Relaxed point defects in Y2FeCrO6 (P21/c)

Each is one defect in a periodic cell, named by the atoms that it adds and removes. Nearby atoms may have rearranged, and its site needn't be the most stable one. Unless it was free, the lattice is the bulk crystal's, which may come from another functional.

One O vacancy (Cr8Fe8O47Y16), relaxed in r2SCAN+U:
79
Lattice="0 -10.5346 0 7.5793 5.2673 5.5579 -7.6006 -15.8019 5.5738" pbc="T T T"
Fe -0.002 -7.879 0.035
Fe -0.005 -2.621 0.005
O -0.379 -4.303 1.05
O -0.432 -9.452 1.143
O 0.425 -1.613 1.703
Y -1.895 -13.258 2.437
Y -2.002 -8.048 2.436
O 1.916 -4.711 2.519
O 1.931 -9.937 2.567
Fe 0.003 -5.29 2.732
Cr -3.773 -15.812 2.782
Fe 0.014 -10.515 2.793
O -1.918 -11.103 3.011
O -1.889 -5.892 2.984
Y 1.926 -7.802 3.224
Y 1.895 -2.56 3.158
O -0.406 -8.86 3.84
O -3.351 -14.211 3.905
O -0.44 -14.121 3.925
O -3.398 -8.955 3.923
O 4.231 -3.666 3.887
O 4.21 1.622 3.887
O -4.212 -16.826 4.456
O -4.22 -11.583 4.45
O 0.425 -11.518 4.486
O 0.468 -6.302 4.455
O 3.363 -6.3 4.456
O 3.375 -1.028 4.459
Y -1.883 -15.685 5.17
Y -1.908 -10.449 5.197
Y 5.71 -5.15 5.168
Y 5.686 0.09 5.184
O 1.929 -3.212 5.341
O -5.671 -18.956 5.358
O -5.674 -13.76 5.37
O 1.934 -8.494 5.36
Cr -3.791 -18.416 5.576
Cr -3.81 -13.179 5.58
Fe -0.008 -13.155 5.573
Fe -0.005 -7.892 5.565
Cr 3.805 -7.899 5.583
Cr 3.796 -2.636 5.562
O -1.92 -17.842 5.781
O -1.942 -12.571 5.818
O 5.671 -7.304 5.8
O 5.681 -2.031 5.835
Y -5.636 -21.09 5.877
Y 1.914 -10.638 5.945
Y 1.907 -5.36 5.944
Y -5.669 -15.898 5.951
O -0.424 -9.529 6.619
O -3.381 -20.049 6.67
O -3.363 -14.786 6.681
O -0.425 -14.787 6.666
O 4.244 -9.511 6.678
O 4.207 -4.263 6.662
O -4.312 -22.675 7.233
O 3.366 -12.165 7.247
O -4.23 -17.412 7.256
O 0.427 -12.152 7.259
O 0.425 -6.877 7.254
O 3.351 -6.891 7.25
Y -1.919 -18.526 7.966
Y -1.913 -13.283 7.978
O 1.915 -15.213 8.142
O 1.933 -9.97 8.126
Cr -3.814 -21.081 8.345
Fe -0.017 -10.53 8.329
Cr 3.775 -5.294 8.346
Cr -3.803 -15.802 8.358
Fe -0.002 -15.804 8.358
O -1.926 -16.38 8.578
O -1.943 -11.137 8.565
Y 1.882 -13.057 8.726
Y 1.865 -7.83 8.742
O -0.424 -19.45 9.336
O -0.426 -14.16 9.436
O 0.427 -16.784 10.068
O 0.395 -11.516 10.06
